Relaxed point defects in InSc3O10Ba6S4Cu4 (Amm2)

Each is one defect in a periodic cell, named by the atoms that it adds and removes. Nearby atoms may have rearranged, and its site needn't be the most stable one. Unless it was free, the lattice is the bulk crystal's, which may come from another functional.

Sc in place of one S atom (Ba24Cu16In4O40S15Sc13, charge +4, atomic moments summing to 0.5 μB), relaxed in r2SCAN:
112
Lattice="0 -11.7375 0 -11.7375 0 0 -5.8687 2.9344 -13.6536" pbc="T T T"
Ba -8.799 -2.931 -13.643
O -8.804 0.056 -13.637
In -11.689 -8.8 -11.682
In -5.912 -8.797 -11.681
Sc -8.798 -5.895 -11.692
Sc -14.667 -5.822 -11.739
Sc -14.672 -0.049 -11.723
Sc -8.802 0.02 -11.659
In -11.748 -2.946 -11.617
In -5.853 -2.942 -11.615
O -16.143 -7.281 -11.478
O -13.192 -7.282 -11.477
O -16.149 1.418 -11.484
O -13.192 1.415 -11.486
O -10.251 -4.448 -11.404
O -7.347 -4.447 -11.403
O -10.259 -1.435 -11.403
O -7.345 -1.433 -11.401
O -10.228 -7.332 -11.274
O -7.369 -7.33 -11.266
O -16.09 -4.415 -11.28
O -13.245 -4.419 -11.274
O -16.099 -1.457 -11.286
O -13.245 -1.463 -11.296
O -10.237 1.462 -11.266
O -7.367 1.463 -11.269
Ba -14.668 -8.802 -10.072
Ba -11.716 -5.868 -9.71
Ba -5.88 -5.863 -9.711
Ba -8.803 -2.945 -9.718
Ba -11.73 -0.012 -9.714
Ba -5.878 -0.005 -9.706
Ba -8.801 -8.794 -9.555
Ba -14.671 -2.938 -9.558
S -8.794 -5.798 -8.164
S -11.669 -2.946 -8.172
S -5.939 -2.931 -8.171
S -8.814 -0.075 -8.175
S -12.119 -8.827 -7.809
S -5.479 -8.791 -7.81
S -14.651 -6.259 -7.827
S -14.691 0.38 -7.817
Sc -14.669 -8.807 -7.1
Cu -4.864 -6.829 -6.852
Cu -12.731 0.944 -6.85
Cu -12.701 -6.864 -6.845
Cu -10.175 -4.296 -6.815
Cu -7.438 -4.301 -6.815
Cu -10.18 -1.567 -6.81
Cu -7.441 -1.568 -6.815
Cu -4.91 0.993 -6.831
Cu -10.088 -7.012 -6.676
Cu -7.478 -7.028 -6.692
Cu -12.916 -4.245 -6.675
Cu -4.715 -4.227 -6.674
Cu -12.897 -1.644 -6.696
Cu -4.712 -1.626 -6.678
Cu -7.532 1.142 -6.67
Cu -10.119 1.179 -6.696
S -8.798 -8.801 -5.751
S -2.938 -2.938 -5.757
S -8.804 -2.934 -5.454
S -11.595 -5.72 -5.372
S -6.002 -5.722 -5.366
S -11.588 -0.154 -5.364
S -6.024 -0.153 -5.366
Ba -11.689 -8.802 -4.023
Ba -5.907 -8.799 -4.022
Ba -2.931 -5.822 -3.988
Ba -2.933 -0.056 -4.033
Ba -8.797 -5.837 -3.894
Ba -11.712 -2.94 -3.874
Ba -5.895 -2.939 -3.872
Ba -8.806 -0.036 -3.891
O -4.385 -10.261 -2.412
O -1.48 -10.26 -2.42
O -4.387 -7.353 -2.366
O -1.471 -7.353 -2.366
O -10.271 -10.257 -2.281
O -7.33 -10.259 -2.287
O -10.275 -7.353 -2.319
O -7.32 -7.353 -2.321
O -4.382 -4.409 -2.262
O -1.482 -4.409 -2.259
O -4.378 -1.466 -2.308
O -1.49 -1.465 -2.305
O -10.272 -4.41 -2.229
O -7.33 -4.41 -2.222
O -10.269 -1.465 -2.195
O -7.339 -1.465 -2.196
Sc -8.797 -8.788 -2.01
Sc -2.929 -8.811 -2.015
Sc -11.748 -5.889 -1.998
Sc -5.849 -5.889 -2
Sc -8.804 -2.954 -1.974
Sc -2.934 -2.935 -1.959
Sc -11.769 0.015 -2.03
Sc -5.837 0.013 -2.031
O -5.767 -11.697 -0.086
O -0.102 -11.69 -0.085
Ba -11.732 -8.797 -0.062
Ba -5.863 -8.799 -0.063
Ba -8.801 -0.004 -0.137
Ba -2.933 -0.012 -0.066
O -2.927 -8.865 -0.029
O -8.795 -8.724 -0.04
O -11.719 -5.912 -0.044
Ba -8.799 -5.866 -0.044
O -5.878 -5.919 -0.047
O -8.806 -3.014 -0.011
Ba -11.738 -2.946 -0.034
Ba -5.867 -2.949 -0.035

Sc in place of one S atom (Ba24Cu16In4O40S15Sc13, charge -2, atomic moments summing to 0.7 μB), loosely relaxed in r2SCAN:
112
Lattice="0 -11.7375 0 -11.7375 0 0 -5.8687 2.9344 -13.6536" pbc="T T T"
Ba -14.747 -8.817 -13.579
Ba -8.725 -8.815 -13.582
Ba -5.868 -5.959 -13.631
Ba -5.866 0.089 -13.598
O -5.868 2.923 -13.614
Sc -14.62 -5.843 -11.73
Sc -8.858 -5.843 -11.731
In -5.869 -2.939 -11.673
Sc -14.636 -0.032 -11.705
Sc -8.838 -0.033 -11.706
In -11.74 -8.792 -11.618
O -16.047 -7.242 -11.555
O -7.432 -7.245 -11.557
In -11.738 -2.953 -11.645
O -16.048 1.38 -11.518
O -7.426 1.378 -11.519
O -16.085 -4.396 -11.431
O -7.392 -4.397 -11.437
O -16.095 -1.477 -11.415
O -13.204 -1.462 -11.361
O -10.272 -1.46 -11.358
O -7.381 -1.479 -11.41
O -13.214 1.439 -11.363
O -10.26 1.44 -11.364
O -13.227 -7.316 -11.319
O -10.252 -7.314 -11.326
O -13.211 -4.418 -11.307
O -10.265 -4.418 -11.311
In -5.87 -8.797 -11.248
Ba -5.874 -5.813 -9.813
Ba -5.866 -0.054 -9.772
Ba -14.646 -8.805 -9.63
Ba -8.833 -8.802 -9.635
Ba -11.738 -5.871 -9.604
Ba -14.663 -2.94 -9.638
Ba -8.814 -2.942 -9.639
Ba -11.738 -0.006 -9.624
S -11.735 -8.824 -8.117
Sc -5.874 -8.791 -8.053
S -11.743 -2.919 -8.114
S -5.876 -2.929 -8.122
S -14.615 -0.101 -8.06
S -14.595 -5.776 -7.997
S -8.887 -5.765 -8.014
S -8.856 -0.098 -8.045
Cu -7.099 -6.775 -6.999
Cu -4.674 -6.754 -7.005
Cu -7.084 0.948 -6.957
Cu -4.628 0.966 -6.956
Cu -13.168 -7.382 -6.779
Cu -10.295 -7.366 -6.777
Cu -13.134 -4.315 -6.799
Cu -10.352 -4.31 -6.8
Cu -13.157 -1.511 -6.789
Cu -10.331 -1.521 -6.793
Cu -13.209 1.42 -6.786
Cu -10.274 1.434 -6.793
Cu -7.298 -4.247 -6.727
Cu -4.454 -4.23 -6.745
Cu -7.304 -1.589 -6.731
Cu -4.45 -1.577 -6.725
S -8.827 -8.833 -5.612
S -2.89 -8.844 -5.591
S -11.736 -5.871 -5.524
S -8.844 -2.924 -5.469
S -2.898 -2.921 -5.473
S -11.734 -0.012 -5.524
S -5.874 -5.617 -5.242
S -5.866 -0.246 -5.242
Ba -5.865 -8.819 -4.193
Ba -2.91 -5.883 -4.051
Ba -11.731 -8.829 -4.001
Ba -8.823 -5.883 -4.044
Ba -11.735 -2.926 -3.953
Ba -8.823 0.003 -3.979
Ba -2.909 0.003 -3.976
Ba -5.867 -2.925 -3.874
O -7.316 -10.247 -2.36
O -4.414 -10.247 -2.356
O -7.322 -7.353 -2.378
O -4.407 -7.351 -2.378
O -10.253 -7.343 -2.314
O -1.474 -7.341 -2.319
O -10.259 -4.415 -2.311
O -1.471 -4.416 -2.312
O -10.264 -10.273 -2.23
O -1.464 -10.271 -2.229
O -7.354 -4.416 -2.229
O -4.377 -4.415 -2.234
O -10.275 -1.472 -2.234
O -7.352 -1.469 -2.214
O -4.381 -1.469 -2.209
O -1.457 -1.473 -2.237
Sc -5.866 -5.885 -2.069
Sc -8.782 -8.805 -2.04
Sc -2.945 -8.804 -2.045
Sc -11.733 -5.88 -2.034
Sc -8.809 -2.94 -1.997
Sc -2.922 -2.941 -1.999
Sc -5.865 0.012 -2.026
Sc -11.735 -0.003 -1.912
Ba -5.864 -8.807 -0.154
O -5.872 -11.678 -0.056
O -8.686 -8.743 -0.059
O -3.043 -8.742 -0.062
O -11.735 -5.877 -0.089
Ba -8.802 -5.866 -0.087
O -5.866 -5.939 -0.087
Ba -2.929 -5.869 -0.091
O -8.76 -2.996 -0.026
O -2.971 -2.999 -0.028
Ba -5.866 -2.931 -0.046

Sc in place of one S atom (Ba24Cu16In4O40S15Sc13, charge -4, atomic moments summing to 1.9 μB), loosely relaxed in r2SCAN:
112
Lattice="0 -11.7375 0 -11.7375 0 0 -5.8687 2.9344 -13.6536" pbc="T T T"
Ba -14.75 -8.811 -13.604
Ba -8.727 -8.81 -13.602
Ba -5.868 -5.918 -13.612
Ba -5.868 0.043 -13.562
O -5.871 2.906 -13.595
Sc -14.578 -5.874 -11.79
Sc -8.898 -5.871 -11.789
Sc -14.597 -0.006 -11.728
Sc -8.876 -0.006 -11.726
In -11.739 -8.791 -11.642
O -16.03 -7.243 -11.59
O -7.448 -7.244 -11.589
O -16.014 -4.449 -11.624
O -7.461 -4.448 -11.621
In -11.738 -2.955 -11.643
In -5.867 -2.943 -11.574
O -16.027 -1.428 -11.554
O -7.448 -1.431 -11.552
O -16.033 1.377 -11.538
O -7.441 1.376 -11.537
In -5.869 -8.796 -11.269
O -13.213 -7.333 -11.289
O -10.266 -7.33 -11.296
O -13.206 -4.421 -11.293
O -10.27 -4.42 -11.293
O -13.195 -1.462 -11.328
O -10.281 -1.461 -11.325
O -13.2 1.456 -11.325
O -10.276 1.456 -11.324
Ba -5.871 -5.752 -9.868
Ba -5.866 -0.124 -9.82
Ba -8.759 -2.951 -9.686
Ba -14.715 -2.947 -9.689
Ba -14.685 -8.797 -9.615
Ba -8.792 -8.79 -9.617
Ba -11.736 -5.87 -9.59
Ba -11.74 -0.006 -9.6
Sc -5.865 -8.79 -8.186
S -11.736 -2.921 -8.132
S -11.732 -8.823 -8.038
S -14.551 -5.758 -7.971
S -8.918 -5.756 -7.967
S -14.576 -0.115 -8.022
S -8.896 -0.113 -8.016
S -5.871 -2.931 -7.861
Cu -7.082 -6.799 -7.071
Cu -4.639 -6.802 -7.053
Cu -4.64 0.97 -7.051
Cu -7.098 0.971 -7.038
Cu -13.121 -4.28 -6.793
Cu -10.35 -4.276 -6.793
Cu -13.143 -1.548 -6.793
Cu -10.334 -1.544 -6.785
Cu -13.244 -10.261 -6.737
Cu -10.243 -10.254 -6.734
Cu -13.185 -7.401 -6.727
Cu -10.262 -7.397 -6.718
Cu -7.354 -4.302 -6.69
Cu -4.36 -4.293 -6.717
Cu -7.38 -1.548 -6.705
Cu -4.369 -1.545 -6.705
S -11.737 -5.839 -5.489
S -11.737 -0.033 -5.501
S -2.763 -8.82 -5.355
S -8.867 -2.928 -5.402
S -2.867 -2.925 -5.406
S -8.969 -8.825 -5.347
S -5.866 -5.679 -5.231
S -5.868 -0.197 -5.242
Ba -5.867 -8.809 -4.292
Ba -8.829 -5.874 -4.028
Ba -2.906 -5.876 -4.027
Ba -8.839 -0.005 -3.984
Ba -2.901 0.002 -3.986
Ba -11.743 -8.827 -3.931
Ba -11.736 -2.922 -3.924
Ba -5.867 -2.933 -3.949
O -7.315 -10.254 -2.396
O -4.425 -10.253 -2.394
O -7.32 -7.352 -2.395
O -4.42 -7.352 -2.393
O -10.259 -4.406 -2.275
O -7.342 -4.404 -2.264
O -4.392 -4.404 -2.266
O -1.476 -4.404 -2.273
O -7.341 -1.473 -2.263
O -4.395 -1.471 -2.26
O -10.268 -10.291 -2.19
O -1.474 -10.29 -2.187
O -10.26 -7.327 -2.236
O -1.48 -7.325 -2.237
O -10.272 -1.472 -2.213
O -1.466 -1.472 -2.22
Sc -8.781 -8.809 -2.096
Sc -2.959 -8.808 -2.098
Sc -5.869 -5.883 -2.093
Sc -5.869 0.012 -2.073
Sc -11.737 -5.866 -1.98
Sc -8.794 -2.937 -2.014
Sc -2.939 -2.937 -2.013
Sc -11.739 -0.012 -1.886
Ba -5.87 -8.806 -0.272
O -5.872 -11.692 -0.085
O -8.611 -8.802 -0.114
O -3.126 -8.799 -0.115
Ba -8.844 -5.877 -0.052
O -5.869 -5.922 -0.095
Ba -2.893 -5.874 -0.052
O -8.675 -2.953 -0.05
Ba -5.866 -2.935 -0.105
O -11.737 -5.83 -0.045
O -3.06 -2.953 -0.048

Sc in place of one Cu atom (Ba24Cu15In4O40S16Sc13, charge +2), relaxed in r2SCAN:
112
Lattice="0 -11.7375 0 -11.7375 0 0 -5.8687 2.9344 -13.6536" pbc="T T T"
O -14.693 -5.867 -13.643
Ba -11.748 -5.874 -13.643
Ba -8.8 -2.923 -13.634
O -8.797 0.026 -13.645
Sc -14.684 -5.872 -11.66
Sc -8.815 -5.872 -11.686
Sc -14.675 -0.011 -11.691
Sc -8.796 0.014 -11.66
In -11.731 -8.801 -11.606
In -5.868 -8.798 -11.608
In -11.744 -2.941 -11.6
In -5.861 -2.927 -11.606
O -10.25 -4.429 -11.354
O -7.37 -4.416 -11.388
O -13.232 -1.448 -11.363
O -10.244 -1.443 -11.385
O -7.356 -1.44 -11.361
O -16.116 1.44 -11.356
O -13.223 1.434 -11.386
O -16.121 -7.311 -11.294
O -13.228 -7.311 -11.341
O -10.251 -7.306 -11.34
O -7.368 -7.309 -11.345
O -16.116 -4.422 -11.318
O -13.235 -4.435 -11.327
O -16.112 -1.442 -11.336
O -10.243 1.449 -11.339
O -7.354 1.454 -11.315
Ba -14.628 -8.858 -9.699
Ba -5.928 -5.821 -9.692
Ba -8.812 -2.927 -9.651
Ba -11.732 -0.011 -9.655
Ba -8.822 -8.801 -9.622
Ba -11.719 -5.863 -9.625
Ba -14.665 -2.911 -9.625
Ba -5.869 -0.016 -9.631
S -11.746 -8.806 -8.065
S -8.795 -5.859 -8.062
S -11.724 -2.92 -8.104
S -5.871 -2.941 -8.069
S -14.666 0.012 -8.061
S -8.821 -0.022 -8.111
S -5.885 -8.822 -8.027
S -14.658 -5.854 -8.042
Cu -7.475 -4.25 -6.879
Cu -13.053 1.326 -6.881
Cu -13.158 -7.337 -6.812
Cu -10.276 -7.324 -6.797
Cu -7.386 -7.328 -6.806
Sc -4.398 -7.333 -6.814
Cu -10.27 -4.358 -6.804
Cu -4.405 -4.352 -6.806
Cu -13.162 -1.46 -6.807
Cu -10.274 -1.467 -6.809
Cu -7.374 -1.471 -6.808
Cu -4.409 -1.462 -6.798
Cu -10.274 1.412 -6.808
Cu -4.4 1.413 -6.804
Cu -13.068 -4.256 -6.714
Cu -7.493 1.306 -6.712
S -8.8 -8.804 -5.567
S -2.921 -8.816 -5.579
S -11.753 -5.867 -5.555
S -5.882 -5.852 -5.577
S -2.939 -2.939 -5.561
S -5.872 0.007 -5.553
S -8.82 -2.917 -5.505
S -11.721 -0.018 -5.502
Ba -11.717 -8.808 -3.992
Ba -8.82 -5.871 -3.99
Ba -11.731 -2.925 -3.966
Ba -5.868 -2.917 -3.983
Ba -8.809 -0.007 -3.965
Ba -2.927 -0.021 -3.991
Ba -5.925 -8.853 -3.926
Ba -2.885 -5.816 -3.916
O -10.27 -10.264 -2.281
O -7.347 -10.276 -2.253
O -4.397 -10.272 -2.313
O -1.474 -10.26 -2.305
O -10.268 -7.343 -2.292
O -7.344 -7.343 -2.291
O -4.402 -7.341 -2.34
O -1.464 -7.342 -2.292
O -10.262 -4.406 -2.294
O -7.329 -4.411 -2.311
O -4.397 -4.396 -2.282
O -1.46 -4.389 -2.255
O -10.264 -1.469 -2.257
O -7.332 -1.472 -2.274
O -4.394 -1.469 -2.294
O -1.471 -1.465 -2.278
Sc -8.813 -8.802 -1.976
Sc -2.943 -8.801 -2
Sc -11.726 -5.871 -1.991
Sc -5.864 -5.877 -1.994
Sc -8.794 -2.947 -2.005
Sc -2.935 -2.924 -1.974
Sc -11.742 0.005 -2
Sc -5.858 -0.008 -1.991
O -11.743 -11.716 -0.041
Ba -11.75 -8.797 -0.041
O -2.957 -8.806 -0.017
O -11.712 -5.875 -0.039
Ba -8.797 -5.872 -0.015
O -5.869 -5.894 -0.041
O -8.803 -2.959 -0.019
Ba -11.732 -2.93 -0.025
Ba -5.864 -2.941 -0.004
Ba -8.799 -0.012 -0.046
O -5.845 0.005 -0.039
Ba -2.931 0.004 -0.018

Sc in place of one Cu atom (Ba24Cu15In4O40S16Sc13, charge +1, atomic moments summing to 0.6 μB), loosely relaxed in r2SCAN:
112
Lattice="0 -11.7375 0 -11.7375 0 0 -5.8687 2.9344 -13.6536" pbc="T T T"
Ba -8.798 -2.928 -13.652
O -14.681 -5.866 -13.648
Sc -14.676 -5.868 -11.663
Sc -8.807 -5.873 -11.678
Sc -14.676 -0.004 -11.679
Sc -8.8 0.007 -11.669
In -11.736 -8.802 -11.601
In -5.868 -8.801 -11.601
In -11.741 -2.937 -11.602
In -5.864 -2.932 -11.601
O -10.25 -7.308 -11.353
O -10.246 -4.427 -11.363
O -7.36 -4.427 -11.376
O -16.115 -1.442 -11.351
O -13.23 -1.444 -11.368
O -10.245 -1.444 -11.382
O -7.361 -1.445 -11.367
O -16.114 1.445 -11.354
O -13.232 1.444 -11.372
O -10.247 1.444 -11.354
O -16.118 -7.309 -11.314
O -13.23 -7.311 -11.346
O -7.361 -7.31 -11.348
O -16.116 -4.426 -11.333
O -13.23 -4.43 -11.342
O -7.359 1.448 -11.34
Ba -14.658 -8.819 -9.652
Ba -8.823 -8.805 -9.625
Ba -11.723 -5.861 -9.623
Ba -5.889 -5.851 -9.647
Ba -14.665 -2.916 -9.625
Ba -8.809 -2.933 -9.643
Ba -11.738 -0.006 -9.646
Ba -5.873 -0.015 -9.632
S -11.731 -8.81 -8.085
S -8.815 -5.856 -8.087
S -11.713 -2.907 -8.098
S -5.878 -2.926 -8.089
S -14.67 -0.01 -8.091
S -8.829 -0.03 -8.104
S -5.966 -8.897 -8.016
S -14.576 -5.774 -8.02
Cu -13.126 -7.332 -6.803
Cu -10.277 -7.325 -6.797
Cu -7.425 -7.333 -6.811
Sc -4.4 -7.334 -6.808
Cu -10.266 -4.364 -6.802
Cu -13.086 -4.274 -6.769
Cu -7.457 -4.275 -6.838
Cu -4.402 -4.323 -6.804
Cu -13.172 -1.456 -6.805
Cu -10.272 -1.467 -6.808
Cu -7.369 -1.471 -6.802
Cu -4.408 -1.464 -6.798
Cu -13.087 1.342 -6.85
Cu -7.466 1.336 -6.769
Cu -10.276 1.42 -6.803
Cu -4.405 1.387 -6.811
S -2.846 -8.893 -5.596
S -5.96 -5.782 -5.597
S -8.819 -8.808 -5.538
S -11.731 -5.86 -5.527
S -8.825 -2.911 -5.5
S -2.934 -2.922 -5.531
S -11.719 -0.021 -5.501
S -5.874 -0.009 -5.529
Ba -11.722 -8.811 -3.989
Ba -5.889 -8.821 -3.967
Ba -8.815 -5.866 -3.987
Ba -2.915 -5.851 -3.96
Ba -11.735 -2.929 -3.973
Ba -5.873 -2.922 -3.981
Ba -8.804 -0.004 -3.972
Ba -2.923 -0.015 -3.989
O -10.265 -10.266 -2.273
O -7.334 -10.265 -2.267
O -4.397 -10.269 -2.304
O -1.47 -10.264 -2.287
O -10.267 -7.341 -2.278
O -7.338 -7.343 -2.294
O -4.399 -7.341 -2.324
O -1.467 -7.342 -2.29
O -10.266 -4.403 -2.28
O -7.334 -4.406 -2.288
O -4.396 -4.403 -2.287
O -1.47 -4.401 -2.269
O -10.265 -1.469 -2.256
O -7.335 -1.469 -2.267
O -4.395 -1.469 -2.281
O -1.469 -1.47 -2.269
Sc -8.805 -8.801 -1.983
Sc -2.937 -8.803 -1.997
Sc -11.733 -5.872 -1.994
Sc -5.866 -5.874 -1.998
Sc -8.798 -2.941 -1.997
Sc -2.936 -2.932 -1.986
Sc -11.738 0.003 -1.996
Sc -5.86 -0.003 -1.994
O -11.738 -11.723 -0.038
Ba -11.742 -8.799 -0.032
Ba -5.873 -8.807 -0.004
O -2.948 -8.805 -0.012
O -11.723 -5.875 -0.039
Ba -8.801 -5.867 -0.018
O -5.867 -5.89 -0.044
Ba -11.736 -2.934 -0.023
O -8.806 -2.946 -0.01
Ba -5.868 -2.936 -0.012
O -2.933 -2.923 -0.002
Ba -8.796 -0.007 -0.034
O -5.853 0.008 -0.039
Ba -2.932 -0.002 -0.018

In in place of one O atom (Ba24Cu16In5O39S16Sc12, charge +1), loosely relaxed in r2SCAN:
112
Lattice="0 -11.7375 0 -11.7375 0 0 -5.8687 2.9344 -13.6536" pbc="T T T"
Ba -8.688 -8.725 -13.639
O -8.705 0.138 -13.623
Ba -5.841 0.065 -13.566
In -5.219 -7.685 -12.12
Sc -14.609 -5.77 -11.816
Sc -8.8 -5.803 -11.8
In -11.754 -8.768 -11.701
O -7.343 -7.2 -11.738
In -5.858 -3.014 -11.714
In -11.735 -2.912 -11.653
Sc -14.657 -0.009 -11.652
Sc -8.788 0.012 -11.622
O -16.078 -1.564 -11.475
O -13.339 -7.329 -11.398
O -10.262 -7.272 -11.435
O -13.23 -4.4 -11.374
O -10.26 -4.385 -11.364
O -7.345 -1.495 -11.448
O -13.214 -1.435 -11.35
O -10.244 -1.411 -11.405
O -13.213 1.461 -11.386
O -10.241 1.495 -11.385
O -16.143 -4.533 -11.295
O -7.379 -4.403 -11.307
O -16.08 1.19 -10.874
O -7.41 1.273 -10.834
In -5.884 -9.216 -10.169
Ba -11.745 -5.858 -9.685
Ba -8.832 -2.944 -9.651
Ba -8.972 -8.753 -9.605
Ba -14.665 -2.971 -9.642
Ba -11.726 -0.003 -9.646
Ba -14.509 -8.869 -9.526
Ba -5.964 -5.806 -9.529
Ba -5.859 -0.45 -9.489
S -14.681 -5.905 -8.172
S -8.855 -5.864 -8.11
S -11.753 -2.983 -8.125
S -14.594 -0.103 -8.063
S -8.891 -0.113 -8.067
S -11.734 -8.799 -8.018
S -5.872 -3.061 -7.945
S -5.914 -8.986 -7.594
Cu -10.31 -7.254 -6.788
Cu -13.2 -7.203 -6.807
Cu -7.486 -7.218 -6.763
Cu -13.216 -4.405 -6.814
Cu -10.277 -4.355 -6.833
Cu -7.469 -4.403 -6.787
Cu -4.263 -4.421 -6.825
Cu -13.111 -1.5 -6.842
Cu -10.359 -1.528 -6.815
Cu -7.525 1.241 -6.833
Cu -4.229 1.261 -6.79
Cu -13.199 1.408 -6.786
Cu -10.246 1.439 -6.809
Cu -4.273 -7.196 -6.737
Cu -7.387 -1.501 -6.726
Cu -4.33 -1.488 -6.693
S -2.894 -8.785 -5.562
S -5.876 -5.857 -5.57
S -8.857 -8.78 -5.532
S -11.744 -5.814 -5.534
S -8.835 -2.934 -5.51
S -2.89 -2.947 -5.536
S -5.856 -0.096 -5.486
S -11.723 0.005 -5.529
Ba -11.737 -8.783 -4.108
Ba -5.877 -8.798 -4.147
Ba -8.801 -5.819 -4.035
Ba -2.949 -5.798 -4.016
Ba -11.728 -2.876 -4.012
Ba -5.848 -2.948 -4.015
Ba -8.801 0.019 -4.048
Ba -2.885 0.017 -4.005
O -4.39 -10.223 -2.37
O -10.279 -7.28 -2.369
O -7.321 -7.299 -2.413
O -4.428 -7.302 -2.401
O -1.477 -7.27 -2.419
O -10.259 -10.217 -2.271
O -7.325 -10.247 -2.331
O -1.448 -10.209 -2.259
O -7.343 -4.37 -2.268
O -10.254 -4.345 -2.304
O -1.472 -4.335 -2.309
O -4.369 -1.453 -2.331
O -10.224 -1.414 -2.341
O -7.313 -1.447 -2.314
O -1.443 -1.419 -2.32
O -4.377 -4.355 -2.205
Sc -8.776 -8.738 -2.101
Sc -2.973 -8.74 -2.125
Sc -11.741 -5.757 -2.114
Sc -5.867 -5.841 -2.052
Sc -5.802 0.019 -2.101
Sc -8.797 -2.894 -2.02
Sc -2.894 -2.861 -1.97
Sc -11.706 0.02 -2.001
Ba -11.857 -8.523 -0.479
Ba -8.628 0.002 -0.289
Ba -5.838 -8.76 -0.175
O -5.852 -11.705 -0.129
O -8.677 -8.61 -0.118
O -3.001 -8.613 -0.135
O -11.757 -5.874 -0.145
O -5.889 -5.887 -0.089
Ba -8.786 -5.787 -0.118
Ba -2.953 -5.773 -0.063
Ba -5.83 -2.89 -0.048
O -8.835 -2.833 -0.01
O -11.714 -0.169 -0.039

In in place of one O atom (Ba24Cu16In5O39S16Sc12, charge +3), loosely relaxed in r2SCAN:
112
Lattice="0 -11.7375 0 -11.7375 0 0 -5.8687 2.9344 -13.6536" pbc="T T T"
Sc -14.423 -5.734 -11.755
In -5.956 -9.033 -11.671
Sc -8.805 -5.903 -11.747
In -5.834 -2.996 -11.682
In -11.655 -2.907 -11.674
Sc -8.819 -0.062 -11.716
Sc -14.652 -0.01 -11.716
In -11.761 -8.794 -11.645
O -7.42 -7.472 -11.437
O -10.278 -7.279 -11.383
In -5.507 -6.317 -11.372
O -13.08 -4.406 -11.362
O -10.09 -4.384 -11.386
O -7.388 -1.609 -11.417
O -16.12 -1.47 -11.392
O -13.217 -1.456 -11.42
O -13.233 1.446 -11.366
O -10.239 1.448 -11.436
O -13.352 -7.351 -11.31
O -16.022 -4.465 -11.308
O -10.236 -1.444 -11.288
O -7.374 1.288 -11.265
O -16.069 1.494 -11.305
O -7.035 -4.758 -11.189
Ba -11.736 0.007 -9.659
Ba -8.848 -8.859 -9.642
Ba -14.663 -8.841 -9.552
Ba -11.673 -5.864 -9.593
Ba -14.62 -2.889 -9.643
Ba -8.769 -2.947 -9.615
Ba -5.864 -0.092 -9.605
Ba -5.992 -5.701 -8.589
S -11.764 -8.803 -8.06
S -11.74 -2.902 -8.09
S -14.669 0.003 -8.104
S -8.825 -0.004 -8.09
S -5.885 -8.817 -8.019
S -14.666 -5.84 -8.006
S -8.896 -5.853 -7.877
S -5.86 -2.832 -7.851
Cu -10.323 1.392 -6.851
Cu -7.554 -7.674 -6.782
Cu -10.297 -7.428 -6.802
Cu -13.186 -7.282 -6.838
Cu -13.102 -4.362 -6.797
Cu -10.334 -4.273 -6.779
Cu -4.033 -4.126 -6.799
Cu -13.19 -1.426 -6.805
Cu -10.284 -1.439 -6.807
Cu -7.44 -1.386 -6.773
Cu -4.275 -1.399 -6.763
Cu -13.196 1.375 -6.828
Cu -7.342 1.365 -6.813
Cu -4.419 1.398 -6.796
Cu -4.258 -7.505 -6.713
Cu -7.594 -4.12 -6.659
S -5.881 -5.885 -5.56
S -8.883 -8.903 -5.465
S -2.891 -8.872 -5.524
S -11.746 -5.857 -5.502
S -11.745 -0.014 -5.528
S -5.866 0.008 -5.494
S -8.899 -2.834 -5.391
S -2.84 -2.839 -5.419
Ba -11.748 -8.829 -4.171
Ba -5.876 -8.805 -4.064
Ba -8.799 -5.874 -4.072
Ba -2.936 -5.858 -4.071
Ba -11.743 -2.918 -4.011
Ba -5.86 -2.919 -4.036
Ba -8.816 0.013 -4.012
Ba -2.93 0.01 -4.006
O -10.273 -7.353 -2.38
O -1.467 -7.343 -2.385
O -10.276 -10.262 -2.297
O -7.331 -10.254 -2.31
O -4.405 -10.255 -2.286
O -1.458 -10.258 -2.331
O -7.335 -7.328 -2.318
O -4.4 -7.338 -2.335
O -10.258 -4.407 -2.279
O -7.339 -4.397 -2.308
O -4.387 -4.401 -2.338
O -1.464 -4.404 -2.277
O -10.268 -1.473 -2.291
O -7.339 -1.456 -2.277
O -4.404 -1.463 -2.266
O -1.475 -1.47 -2.285
Sc -8.768 -8.796 -2.072
Sc -2.963 -8.799 -2.099
Sc -5.861 -5.85 -2.072
Sc -11.728 -5.846 -2.108
Sc -8.791 -2.926 -2.056
Sc -2.942 -2.932 -2.043
Sc -11.737 -0.042 -2.045
Sc -5.873 0.003 -2.042
Ba -11.778 -8.745 -0.645
Ba -5.8 -8.791 -0.194
Ba -2.932 -5.852 -0.169
Ba -8.769 -5.81 -0.164
O -5.901 -11.685 -0.075
O -2.894 -8.769 -0.076
O -11.723 -5.973 -0.118
O -5.821 -5.868 -0.103
Ba -11.737 -3.021 -0.139
Ba -5.871 -2.908 -0.073
O -11.727 -0.055 -0.075
Ba -8.775 -0.031 -0.144
Ba -2.978 -0.029 -0.111
O -8.776 -8.783 -0.046
O -2.935 -2.97 -0.044
O -8.814 -2.925 -0.046
